Relaxed crystal structures

NaV2O5 (C2/m), relaxed in r2SCAN+U:
{"group": "C2/m", "cell": {"a": 11.331, "b": 3.636, "c": 4.604, "beta": 87.97}, "sites": [["Na", "2d", 0, 0.5, 0.5], ["V", "4i", 0.1539, 0, 0.8928], ["O", "2a", 0, 0, 0], ["O", "4i", 0.1432, 0, 0.5435], ["O", "4i", 0.3218, 0, 0.9934]]}

LiGaO2 (Cmc21), relaxed in r2SCAN+U:
{"group": "Cmc2_1", "cell": {"a": 2.877, "b": 5.088, "c": 9.85}, "sites": [["Li", "4a", 0, 0.244, 0], ["Ga", "4a", 0, 0.1093, 0.2591], ["O", "4a", 0, 0.2181, 0.6519], ["O", "4a", 0, 0.4461, 0.3714]]}

LiV3O4 (Pmmm), relaxed in r2SCAN+U:
{"group": "Pmmm", "cell": {"a": 2.934, "b": 4.248, "c": 6.025}, "sites": [["Li", "1a", 0, 0, 0], ["V", "1c", 0, 0, 0.5], ["V", "2t", 0.5, 0.5, 0.2388], ["O", "1e", 0, 0.5, 0], ["O", "1g", 0, 0.5, 0.5], ["O", "2s", 0.5, 0, 0.2578]]}

MgV3O4 (Pmmm), relaxed in r2SCAN+U:
{"group": "Pmmm", "cell": {"a": 2.991, "b": 4.307, "c": 6.16}, "sites": [["Mg", "1a", 0, 0, 0], ["V", "1c", 0, 0, 0.5], ["V", "2t", 0.5, 0.5, 0.2475], ["O", "1e", 0, 0.5, 0], ["O", "1g", 0, 0.5, 0.5], ["O", "2s", 0.5, 0, 0.24]]}

VO (Pbcm), relaxed in r2SCAN+U:
{"group": "Pbcm", "cell": {"a": 2.917, "b": 5.195, "c": 5.269}, "sites": [["V", "4c", 0.2724, 0.25, 0], ["O", "4d", 0.2295, 0.5782, 0.25]]}
